Relaxed structures: amorphous Si67Al33 oxynitride with 37% N

A learned potential made each cell by melting and quenching, and DFT then relaxed it at 0 K.

A cell of the glass, with its volume free (Al13N23O39Si27), relaxed in r2SCAN+rVV10:
102
Lattice="10.6682 0 0 0 10.6682 0 0 0 10.6682" pbc="T T T"
N 9.26 7.682 0.119
Si 4.327 0.781 0.304
Si 8.874 9.301 0.286
N 7.176 9.602 0.305
O 5.149 4.769 0.683
O 2.419 8.114 0.753
Si 5.77 8.737 0.83
Al 3.567 3.989 0.863
N 4.421 9.888 0.943
Al 0.167 0.354 1.09
Si 1.834 6.647 1.113
O 3.72 1.956 1.209
N 8.724 3.846 1.223
O 10.629 2.074 1.399
O 1.81 10.564 1.414
O 7.736 1.259 1.5
Si 2.872 9.392 1.634
O 3.172 5.888 1.678
O 2.1 3.636 1.81
Al 9.768 7.644 1.922
N 9.653 9.591 1.874
O 0.622 6.869 2.135
N 5.654 7.665 2.231
Si 8.336 2.526 2.384
Si 0.658 3.158 2.376
Si 8.747 4.857 2.615
N 8.435 6.539 2.746
Al 8.518 0.048 2.805
Al 3.157 2.247 2.967
O 4.509 3.496 3.029
Al 4.239 6.385 2.993
N 10.327 4.361 3.181
Si 6.855 6.957 3.164
O 3.015 9.024 3.242
N 7.46 3.78 3.254
O 7.23 9.795 3.44
N 9.13 1.576 3.557
O 1.365 2.196 3.56
O 3.666 0.84 3.831
Si 5.872 3.96 3.795
N 5.834 5.74 3.944
O 3.298 5.804 4.363
Si 3.484 10.063 4.49
Al 10.585 1.774 4.644
O 6.911 7.712 4.838
Si 6.551 9.4 4.798
O 4.976 9.507 4.885
Al 10.583 4.712 4.951
O 5.716 3.333 5.294
O 0.087 0.308 5.492
Si 6.001 6.414 5.589
N 0.221 3.195 5.772
Si 3.306 6.092 5.949
N 10.024 6.06 5.976
N 2.602 9.981 5.953
O 1.943 6.888 6.123
O 7.243 10.098 6.071
N 4.685 6.972 6.414
O 0.087 8.613 6.381
Si 0.95 9.98 6.35
N 6.997 5.375 6.469
Si 6.482 3.745 6.662
Si 0.48 7.093 6.712
O 7.882 2.931 6.896
O 3.286 4.795 6.994
Al 8.557 6.09 6.957
Si 0.603 2.875 7.325
O 5.029 0.245 7.472
Si 6.544 10.131 7.537
O 2.074 2.11 7.618
Al 3.359 10.097 7.638
N 5.42 3.32 7.944
N 10.057 1.787 8.009
O 6.248 8.668 8.045
O 1.064 10.32 8.021
Si 8.395 2.02 8.126
O 8.48 7.286 8.175
Al 4.827 7.628 8.234
O 0.887 4.142 8.315
Si 4.095 4.332 8.341
O 0.627 6.807 8.311
N 7.309 0.719 8.46
O 3.505 8.666 8.515
Al 5.47 1.614 8.577
O 4.743 5.797 8.923
Si 0.093 0.585 8.99
Si 2.454 2.178 9.214
Si 0.518 5.45 9.181
O 3.587 0.919 9.387
N 9.557 5.184 9.49
O 8.058 2.767 9.602
Si 8.613 6.645 9.648
N 3.248 3.598 9.656
O 1.18 1.444 9.925
N 7.298 5.592 10.115
N 9.695 10.635 10.168
Si 8.394 4.233 10.318
Si 5.676 5.884 10.348
O 5.73 1.362 10.357
O 5.424 7.532 10.351
Al 7.423 0.745 10.459
O 1.421 5.73 10.499

A cell of the glass, with its volume free (Al14N22O38Si25), relaxed in r2SCAN+rVV10:
99
Lattice="10.5411 0 0 0 10.5411 0 0 0 10.5411" pbc="T T T"
O 1.442 3.73 0.21
N 5.678 9.28 0.31
N 8.83 1.894 0.404
Si 9.083 5.857 0.401
Si 9.71 0.444 0.529
Si 4.617 5.128 0.653
O 5.643 6.455 0.742
O 8.616 7.354 0.686
Al 1.59 5.52 0.794
N 0.838 0.871 0.944
O 3.232 5.852 1.018
O 3.307 0.04 1.062
Si 1.822 9.959 1.092
Si 1.452 2.449 1.405
Si 5.648 7.921 1.411
Al 4.673 2.351 1.553
O 5.344 4.017 1.601
Si 4.795 10.201 1.576
O 9.052 4.715 1.654
N 8.998 9.924 1.702
Al 8.727 2.826 1.896
Si 8.587 8.334 1.929
N 2.939 2.713 2.074
O 0.934 5.629 2.356
O 1.381 9.102 2.358
N 5.397 0.917 2.503
O 7 8.013 2.492
N 4.53 8.701 2.479
N 0.065 2.962 2.715
Si 10.359 4.736 2.972
O 9.523 7.613 3.013
O 8.054 1.811 3.207
Al 8.801 0.2 3.282
Al 3.121 3.122 3.846
O 10.436 0.291 3.993
Al 6.456 1.078 3.987
Al 0.839 9.062 3.957
Si 3.914 8.665 4.081
O 7.498 10.031 4.122
Si 0.341 1.923 4.152
O 3.131 7.267 4.23
O 7.354 4.019 4.392
N 9.769 5.244 4.429
Al 6.838 8.431 4.391
N 1.953 1.877 4.507
O 2.643 4.673 4.497
N 4.796 2.868 4.635
O 5.135 5.635 4.6
Si 9.478 6.971 4.556
O 2.544 9.68 4.572
Si 5.846 4.203 4.854
Si 3.535 5.896 4.972
O 7.95 7.283 5.047
N 0.179 7.936 5.173
N 5.2 8.948 5.164
Si 2.415 0.582 5.429
O 9.876 2.367 5.387
Al 8.854 3.941 5.355
N 6.313 1.001 5.893
Si 5.081 2.152 6.229
N 3.853 0.718 6.257
Si 5.298 10.208 6.34
O 5.887 3.838 6.528
O 3.505 6.171 6.577
O 1.345 0.619 6.694
Al 10.107 1.02 6.926
Al 10.411 8.295 6.906
O 8.467 4.197 6.98
N 9.452 9.854 7.107
Si 7.045 4.346 7.668
O 6.725 5.954 7.773
N 9.505 6.909 7.76
Al 2.927 1.163 7.909
O 4.577 2.218 7.891
Si 2.8 6.637 7.931
N 1.477 7.848 7.928
O 5.393 9.703 7.896
O 9.434 1.93 8.168
Si 7.983 6.781 8.444
O 2.153 2.558 8.563
Si 8.69 9.713 8.579
N 1.925 5.371 8.695
Al 0.388 6.395 8.687
O 2.906 10.252 8.778
N 6.807 3.265 8.944
O 3.682 7.611 8.935
N 7.56 8.391 8.859
Si 2.461 8.766 9.044
O 7.408 0.257 9.057
Si 6.296 9.489 9.246
Al 8.127 2.017 9.261
Si 5.215 2.876 9.31
Si 2.484 3.909 9.325
O 8.218 5.557 9.649
N 4.172 4.198 9.731
O 9.778 10.013 9.763
O 5.051 1.76 10.447
O 0.106 6.052 10.45
O 1.726 8.788 10.488
